Monoclinic Li6YLuSb4 from first principles

This crystal was derived from Li3YAs2 (P-3m1; itself a constructed crystal) by replacing 50% of the Y by Lu in an ordered pattern, then replacing As by Sb.

r2SCAN: meta-GGA DFT, gave the structure
HSE06: hybrid DFT, relaxed for itself
PBEsol: plane-wave DFT, relaxed for itself
PET-OMAD-S: machine-learned potential, relaxed for itself

Computing times, on virtual CPUs of a shared AMD EPYC server
Method | k-points | One run
r2SCAN | 6×4×6 | 1.7 min on 1 CPU
PBEsol | 6×4×6 | 67 s on 1 CPU
r2SCAN+D3(BJ) | 6×4×6 | 63 s on 1 CPU
HSE06 | 4×2×4 | 84 s on 2 CPUs
HISS | 4×2×4 | 93 s on 2 CPUs
PET-OMAD-S | n/a | under 1 s on 1 CPU
One run is the wall time to compute the 12-atom cell from scratch, at fixed geometry with those k-points, plus any analysis of its bands, orbitals and charges, which differs between methods. Semilocal runs correct the energies, forces and stresses of HSE06 and HISS for a coarse k-mesh, and a single run's time leaves them out.

Spin-orbit coupling is left out of the properties listed below, though the crystal holds Sb. The HSE06 k-mesh is coarse, which can put its gap about 0.1 eV off.

Property | r2SCAN | HSE06 | PBEsol | PET-OMAD-S
Band gap (eV) | 0.06 | 0.17 | 0.00 | n/a
Formation energy (eV/atom) | −0.945 | −0.948 | −0.826 | −0.804
Volume per atom (Å³) | 21.00 | 20.85 | 20.26 | 20.43
Bulk modulus (GPa) | n/a | n/a | 47 | 45
Shear modulus (GPa) | n/a | n/a | 36 | 29
Debye temperature from elasticity (K) | n/a | n/a | 310 | 282
Highest TO phonon at Γ (cm⁻¹) | 412 | n/a | 416 | 404

The r2SCAN gap is so narrow that the bands may be crossed or inverted.

At 0 K, r2SCAN finds no imaginary vibration at the zone centre.

data_Li6YLuSb4
_symmetry_space_group_name_H-M 'C2/m'
_symmetry_Int_Tables_number 12
_cell_length_a 16.268
_cell_length_b 4.518
_cell_length_c 7.819
_cell_angle_alpha 90
_cell_angle_beta 118.72
_cell_angle_gamma 90
loop_
_atom_site_label
_atom_site_fract_x
_atom_site_fract_y
_atom_site_fract_z
Li1 0.248 0 0.249
Li2 0.8243 0 0.1583
Li3 0.3237 0 0.6564
Sb1 0.1234 0 0.4538
Sb2 0.3772 0 0.0411
Lu1 0 0 0
Y1 0 0.5 0.5